Relaxed structures: Sn(100) on LaOBr(001) (matlockite structure)

The metal film is strained to fit the substrate, and the learned potential PET-MAD placed it. DFT then relaxed the substrate's upper half and the film's two nearest planes, with the rest of the film rigid.

The strained film alone (48 Sn atoms), relaxed in r2SCAN+rVV10:
48
Lattice="4.1434 8.2869 0 -8.2869 8.2869 0 0 0 36.9446" pbc="T T F"
Sn -2.465 8.33 21.511
Sn -2.146 3.081 21.564
Sn 2.329 5.564 21.639
Sn -5.53 8.57 22.094
Sn -3.862 5.626 22.24
Sn -0.688 5.789 22.248
Sn 3.711 8.337 22.225
Sn 0.658 8.598 22.247
Sn -1.151 11.116 22.228
Sn -4.214 11.33 22.234
Sn -2.775 14.079 22.187
Sn 0.864 2.851 22.26
Sn -2.155 2.938 24.623
Sn -2.462 8.459 24.581
Sn 2.344 5.701 24.693
Sn -5.575 8.47 25.088
Sn -2.831 13.978 25.143
Sn 0.937 2.969 25.204
Sn -3.842 5.739 25.187
Sn -0.755 5.67 25.205
Sn 0.605 8.464 25.199
Sn 3.72 8.467 25.175
Sn -4.221 11.217 25.175
Sn -1.099 11.223 25.183
Sn 0.792 2.591 28.128
Sn -1.97 3.282 28.128
Sn -4.042 5.353 28.128
Sn 2.174 5.353 28.128
Sn -0.589 6.044 28.128
Sn -2.66 8.116 28.128
Sn 3.555 8.116 28.128
Sn -5.423 8.806 28.128
Sn 0.792 8.806 28.128
Sn -1.279 10.878 28.128
Sn -4.042 11.568 28.128
Sn -2.66 14.331 28.128
Sn -0.243 0.519 31.062
Sn -2.315 2.591 31.062
Sn 1.138 3.282 31.062
Sn -0.934 5.353 31.062
Sn -3.696 6.044 31.062
Sn 2.519 6.044 31.062
Sn -5.768 8.116 31.062
Sn 0.447 8.116 31.062
Sn -2.315 8.806 31.062
Sn -4.387 10.878 31.062
Sn -0.934 11.568 31.062
Sn -3.006 13.64 31.062

The substrate's slab alone (24 Br, 24 La and 24 O atoms), relaxed in r2SCAN+rVV10:
72
Lattice="4.1434 8.2869 0 -8.2869 8.2869 0 0 0 36.9446" pbc="T T F"
Br -2.073 4.141 5.5
Br 2.07 4.141 5.5
Br -6.217 8.285 5.5
Br -2.073 8.285 5.5
Br 2.07 8.285 5.5
Br -2.073 12.428 5.5
La -0.002 2.07 7.087
La -4.145 6.213 7.087
La -0.002 6.213 7.087
La -4.145 10.357 7.087
La -0.002 10.357 7.087
La -4.145 14.5 7.087
O -0.002 4.142 8.278
O -2.074 6.213 8.278
O 2.07 6.213 8.278
O -4.146 8.285 8.278
O -0.002 8.285 8.278
O 4.141 8.285 8.278
O -6.217 10.357 8.278
O -2.074 10.357 8.278
O 2.07 10.357 8.278
O -4.146 12.429 8.278
O -0.002 12.429 8.278
O -2.074 14.5 8.278
La -2.074 4.142 9.472
La 2.07 4.142 9.472
La -6.217 8.285 9.472
La -2.074 8.285 9.472
La 2.07 8.285 9.472
La -2.074 12.429 9.472
Br 0 2.072 10.97
Br -4.143 6.215 10.97
Br 0 6.215 10.97
Br -4.143 10.359 10.97
Br 0 10.359 10.97
Br -4.143 14.502 10.97
Br -2.072 4.143 13.006
Br 2.072 4.143 13.006
Br -6.215 8.287 13.006
Br -2.072 8.287 13.006
Br 2.072 8.287 13.006
Br -2.072 12.43 13.006
La -0.002 2.07 14.503
La -4.145 6.213 14.503
La -0.002 6.213 14.503
La -4.145 10.357 14.503
La -0.002 10.357 14.503
La -4.145 14.5 14.503
O -0.002 4.141 15.696
O -2.074 6.213 15.696
O 2.069 6.213 15.696
O -4.146 8.285 15.696
O -0.002 8.285 15.696
O 4.141 8.285 15.696
O -6.218 10.357 15.696
O -2.074 10.357 15.696
O 2.069 10.357 15.696
O -4.146 12.428 15.696
O -0.002 12.428 15.696
O -2.074 14.5 15.696
La -2.074 4.141 16.887
La 2.069 4.141 16.887
La -6.218 8.285 16.887
La -2.074 8.285 16.887
La 2.069 8.285 16.887
La -2.074 12.428 16.887
Br -0.002 2.07 18.474
Br -4.146 6.213 18.474
Br -0.002 6.213 18.474
Br -4.146 10.356 18.474
Br -0.002 10.356 18.474
Br -4.146 14.5 18.474

The strained film alone (48 Sn atoms), relaxed in r2SCAN+rVV10:
48
Lattice="4.1434 8.2869 0 -8.2869 8.2869 0 0 0 36.9446" pbc="T T F"
Sn 0.967 2.919 20.603
Sn -2.097 3.099 20.609
Sn -3.867 5.681 20.603
Sn 2.348 5.681 20.603
Sn -0.716 5.861 20.609
Sn -2.486 8.444 20.603
Sn 3.73 8.444 20.603
Sn -5.55 8.624 20.608
Sn 0.666 8.623 20.609
Sn -1.105 11.206 20.603
Sn -4.168 11.386 20.609
Sn -2.787 14.148 20.609
Sn -2.132 2.961 23.572
Sn 0.997 3.056 23.568
Sn -0.751 5.723 23.572
Sn -3.837 5.818 23.568
Sn 2.378 5.818 23.568
Sn -5.585 8.485 23.572
Sn 0.63 8.485 23.572
Sn -2.456 8.58 23.568
Sn 3.76 8.58 23.568
Sn -4.204 11.248 23.572
Sn -1.075 11.342 23.568
Sn -2.823 14.01 23.572
Sn 0.816 2.663 26.569
Sn -1.946 3.353 26.569
Sn -4.018 5.425 26.569
Sn 2.197 5.425 26.569
Sn -0.565 6.115 26.569
Sn -2.637 8.187 26.569
Sn 3.578 8.187 26.569
Sn -5.399 8.878 26.569
Sn 0.816 8.878 26.569
Sn -1.256 10.95 26.569
Sn -4.018 11.64 26.569
Sn -2.637 14.402 26.569
Sn -0.22 0.591 29.503
Sn -2.292 2.663 29.503
Sn 1.161 3.353 29.503
Sn -0.91 5.425 29.503
Sn -3.673 6.115 29.503
Sn 2.542 6.115 29.503
Sn -5.744 8.187 29.503
Sn 0.471 8.187 29.503
Sn -2.292 8.878 29.503
Sn -4.363 10.95 29.503
Sn -0.91 11.64 29.503
Sn -2.982 13.712 29.503
